Relaxed structures: P41212 SiO2(101) on P-3m1 HfS2(0001)

2 cells of SiO2(101) on 7 of HfS2(0001), with [1-1-1] along [5-4-10]; the film is strained by −1.7% and −3.1% in the plane and −0.2% along its normal. The learned potential PET-MAD placed the film on the substrate, for up to three pairs of terminations. DFT then relaxed up to 6 Å on each side of the interface, with the rest of the substrate held and the rest of the film rigid, and the same atoms of each slab alone.

The interface (28 Hf, 80 O, 56 S and 40 Si atoms), relaxed in r2SCAN+rVV10:
204
Lattice="-1.8149 9.4306 0 -7.2596 -6.287 0 0 0 56" pbc="T T F"
S -7.261 -2.104 7.248
S -3.632 -2.104 7.248
S -5.446 1.04 7.248
S -1.817 1.04 7.248
S -7.261 4.183 7.248
S -3.631 4.183 7.248
S -1.817 7.327 7.248
Hf -5.45 -3.157 8.683
Hf -7.265 -0.014 8.683
Hf -3.635 -0.014 8.683
Hf -5.45 3.13 8.683
Hf -1.82 3.13 8.683
Hf -3.635 6.273 8.683
Hf -1.82 9.417 8.683
S -7.263 -4.199 10.118
S -5.448 -1.055 10.118
S -1.818 -1.055 10.118
S -7.263 2.088 10.118
S -3.633 2.088 10.118
S -5.448 5.232 10.118
S -1.818 5.232 10.118
S -7.26 -2.096 13.129
S -3.63 -2.096 13.129
S -5.445 1.048 13.129
S -1.815 1.048 13.129
S -7.26 4.191 13.129
S -3.63 4.191 13.129
S -1.815 7.335 13.129
Hf -5.445 -3.143 14.565
Hf -7.26 0 14.565
Hf -3.63 0 14.565
Hf 0 0 14.565
Hf -5.445 3.143 14.565
Hf -1.815 3.144 14.565
Hf -3.63 6.287 14.565
S -7.26 -4.191 16.001
S -5.445 -1.048 16.001
S -1.815 -1.048 16.001
S -7.26 2.096 16.001
S -3.63 2.096 16.001
S -5.445 5.239 16.001
S -1.815 5.239 16.001
S -7.26 -2.096 19.014
S -3.63 -2.096 19.014
S -5.445 1.048 19.014
S -1.815 1.048 19.014
S -7.26 4.191 19.014
S -3.63 4.191 19.014
S -1.815 7.335 19.014
Hf -5.445 -3.143 20.45
Hf -7.26 0 20.45
Hf -3.63 0 20.45
Hf 0 0 20.45
Hf -5.445 3.143 20.45
Hf -1.815 3.144 20.45
Hf -3.63 6.287 20.45
S -7.26 -4.191 21.886
S -5.445 -1.048 21.886
S -1.815 -1.048 21.886
S -7.26 2.096 21.886
S -3.63 2.096 21.886
S -5.445 5.239 21.886
S -1.815 5.239 21.886
S -1.873 7.392 24.695
S -3.637 4.146 24.846
S -7.34 -2.145 24.863
S -7.368 4.365 24.859
S -3.699 -1.817 25.053
S -5.162 1.057 25.125
S -1.958 1.108 25.321
Hf -7.241 0.11 26.085
Hf -3.681 6.342 26.124
Hf -5.642 3.224 26.236
Hf -5.415 -3.006 26.309
Hf -9.04 3.057 26.263
Hf -1.887 3.343 26.368
Hf -3.583 0.055 27.118
S -7.282 2.064 27.574
S -5.474 5.34 27.642
S -1.827 5.404 27.617
S -1.529 -1.285 27.755
S -5.762 -1.064 27.798
S -7.196 -4.285 28.091
S -3.789 2.656 28.093
O -3.401 0.087 29.074
O -7.238 1.837 29.422
O -3.705 -2.366 30.122
O -8.118 -0.647 30.221
Si -6.7 -4.361 30.276
Si -3.83 3.286 30.283
Si -3.714 -0.773 30.38
Si -8.037 0.946 30.483
O -4.407 4.752 30.608
O -6.949 4.852 30.598
O -2.276 3.372 30.689
O -2.311 7.673 30.741
O -6.997 -2.9 30.872
O -5.204 -0.363 30.856
Si -5.64 5.729 31.009
O -0.315 0.826 31.056
O -4.645 2.2 31.135
Si -1.022 4.325 31.115
O -2.618 -0.393 31.525
Si -1.017 -0.524 31.635
Si -5.532 0.959 31.711
O -7.118 1.221 31.813
O -3.789 -3.177 32.562
O -1.082 4.838 32.645
O -2.427 8.528 33.149
O -5.07 0.539 33.178
Si -4.14 -3.405 34.137
O -1.57 2.861 34.177
O -6.113 4.43 34.185
Si -1.421 4.459 34.17
O -5.534 -2.705 34.59
Si -4.571 0.8 34.645
O -2.812 5.154 34.59
Si -1.848 8.659 34.645
O -2.967 0.704 34.714
O -7.504 2.276 34.714
O -0.42 0.719 35.125
O -4.957 2.291 35.125
O -7.59 -1.306 35.249
Si -1.74 1.635 35.193
Si -6.278 3.207 35.193
O -4.868 6.553 35.249
Si -6.071 -1.631 35.667
O -5.197 -0.28 35.658
Si -3.348 6.227 35.667
O -2.475 7.579 35.658
O -1.945 2.222 36.683
O -6.482 3.794 36.683
O -6.028 -2.23 37.162
O -3.305 5.629 37.162
O -2.5 0.174 38.184
O -7.037 1.745 38.184
Si -2.35 1.776 38.177
Si -6.887 3.347 38.177
O -6.468 -5.401 38.596
O -3.746 2.458 38.596
O -3.9 -1.992 38.72
Si -5.505 -1.896 38.651
O -1.178 5.867 38.72
Si -2.782 5.963 38.651
O -5.891 -0.405 39.131
O -3.169 7.454 39.131
Si -2.674 -1.061 39.199
Si -7.212 0.511 39.199
O -1.265 2.285 39.256
O -5.802 3.857 39.256
Si -7.005 -4.327 39.673
O -6.131 -2.976 39.664
Si -4.282 3.531 39.673
O -3.408 4.883 39.664
O -2.879 -0.474 40.689
O -7.416 1.098 40.689
O -6.962 -4.926 41.168
O -4.239 2.933 41.168
O -3.434 -2.522 42.19
O -7.971 -0.951 42.19
Si -3.284 -0.92 42.183
Si -7.821 0.652 42.183
O -4.679 -0.238 42.602
O -1.957 7.621 42.602
Si -6.439 -4.591 42.657
O -2.112 3.171 42.726
Si -3.716 3.267 42.657
O -6.649 4.743 42.726
O -6.825 -3.101 43.137
O -4.103 4.758 43.137
Si -0.886 4.102 43.206
Si -5.423 5.674 43.206
O -2.198 -0.411 43.262
O -6.736 1.161 43.262
O -7.067 -5.666 43.693
Si -5.214 0.833 43.681
O -4.345 2.193 43.693
Si -2.492 8.692 43.681
O -3.87 -3.171 44.664
O -1.147 4.688 44.664
O -5.164 0.283 45.206
O -2.442 8.142 45.206
Si -4.432 -3.243 46.165
Si -1.71 4.616 46.165
O -5.819 -2.476 46.272
O -3.097 5.383 46.272
O -1.974 2.973 46.44
O -6.512 4.545 46.44
Si -4.849 0.597 46.752
Si -2.127 8.456 46.752
Si -1.93 1.498 46.876
Si -6.468 3.069 46.876
O -3.218 0.618 46.985
O -0.623 0.647 47.001
O -7.755 2.19 46.985
O -5.161 2.219 47.001
O -3.336 -2.711 47.175
O -7.873 -1.139 47.175
Si -6.434 -1.788 47.683
Si -3.712 6.071 47.683
O -5.527 -0.364 47.793
O -2.805 7.495 47.793
O -6.502 -2.802 48.836
O -3.78 5.057 48.836

The strained slab of P41212 SiO2(101) alone (80 O and 40 Si atoms), relaxed in r2SCAN+rVV10:
120
Lattice="-1.8149 9.4306 0 -7.2596 -6.287 0 0 0 33.6" pbc="T T F"
O -7.351 1.476 7.083
O -3.812 1.647 7.84
O -3.558 -1.729 8.121
Si -8.346 1.063 8.172
O -1.814 5.836 8.182
O -7.755 -2.714 8.331
O -4.82 4.781 8.28
Si -3.812 -0.013 8.45
O -2.43 8.311 8.4
O -5.332 -3.688 8.546
Si -4.284 3.132 8.604
Si -6.836 -3.868 8.823
O -5.375 -0.091 8.806
Si -5.56 6.184 8.804
Si -1.621 4.547 9.075
O -2.886 3.577 9.289
O -2.608 0.181 9.533
O -7.409 -5.107 9.57
Si -1.052 -0.236 9.635
O -5.448 2.591 9.574
O -7.621 1.085 9.701
Si -6.032 1.071 9.757
O -3.708 -3.013 10.444
O -1.021 4.861 10.544
O -2.56 8.502 11.049
O -5.388 0.547 11.147
Si -4.179 -3.334 11.987
O -1.626 2.911 12.048
O -6.19 4.5 12.044
Si -1.478 4.511 12.049
O -5.598 -2.654 12.455
Si -4.634 0.851 12.511
O -2.875 5.205 12.455
Si -1.912 8.71 12.511
O -3.03 0.755 12.579
O -7.567 2.327 12.579
O -0.483 0.77 12.991
O -5.021 2.342 12.991
O -7.654 -1.255 13.115
Si -1.804 1.686 13.059
Si -6.341 3.258 13.059
O -4.932 6.604 13.115
Si -6.134 -1.58 13.533
O -5.261 -0.229 13.523
Si -3.412 6.279 13.533
O -2.538 7.63 13.523
O -2.009 2.273 14.548
O -6.546 3.845 14.548
O -6.091 -2.179 15.028
O -3.369 5.68 15.028
O -2.564 0.225 16.05
O -7.101 1.797 16.05
Si -2.413 1.827 16.043
Si -6.951 3.399 16.043
O -6.532 -5.35 16.462
Si -5.568 -1.844 16.517
O -3.809 2.509 16.462
Si -2.846 6.014 16.517
O -3.964 -1.941 16.586
O -1.242 5.918 16.586
O -5.955 -0.354 16.997
O -3.232 7.505 16.997
Si -2.738 -1.01 17.065
Si -7.275 0.562 17.065
O -1.328 2.337 17.122
O -5.865 3.908 17.122
Si -7.068 -4.276 17.539
O -6.194 -2.925 17.53
Si -4.346 3.583 17.539
O -3.472 4.934 17.53
O -2.943 -0.423 18.555
O -7.48 1.149 18.555
O -7.025 -4.875 19.034
O -4.303 2.984 19.034
Si -3.347 -0.869 20.049
Si -7.884 0.703 20.049
O -3.497 -2.471 20.056
O -8.035 -0.899 20.056
Si -6.502 -4.54 20.523
O -4.743 -0.187 20.468
Si -3.78 3.319 20.523
O -2.021 7.672 20.468
O -2.175 3.222 20.592
O -6.713 4.794 20.592
O -6.888 -3.05 21.003
O -4.166 4.809 21.003
O -2.262 -0.359 21.128
O -6.799 1.212 21.128
Si -0.95 4.153 21.071
Si -5.487 5.725 21.071
Si -5.278 0.884 21.546
Si -2.555 8.743 21.546
O -7.13 -5.615 21.558
O -4.408 2.244 21.558
O -3.933 -3.119 22.53
O -1.211 4.739 22.53
O -5.228 0.334 23.072
O -2.506 8.193 23.072
Si -4.495 -3.192 24.031
Si -1.773 4.667 24.031
O -5.883 -2.425 24.138
O -3.161 5.434 24.138
O -2.038 3.024 24.305
O -6.575 4.596 24.305
Si -4.913 0.649 24.618
Si -2.19 8.507 24.618
Si -1.994 1.549 24.742
Si -6.531 3.121 24.742
O -3.281 0.67 24.851
O -0.687 0.698 24.866
O -7.819 2.241 24.851
O -5.224 2.27 24.866
O -3.399 -2.66 25.04
O -7.936 -1.088 25.04
Si -6.497 -1.737 25.549
Si -3.775 6.122 25.549
O -5.591 -0.313 25.659
O -2.868 7.546 25.659
O -6.566 -2.751 26.702
O -3.844 5.108 26.702
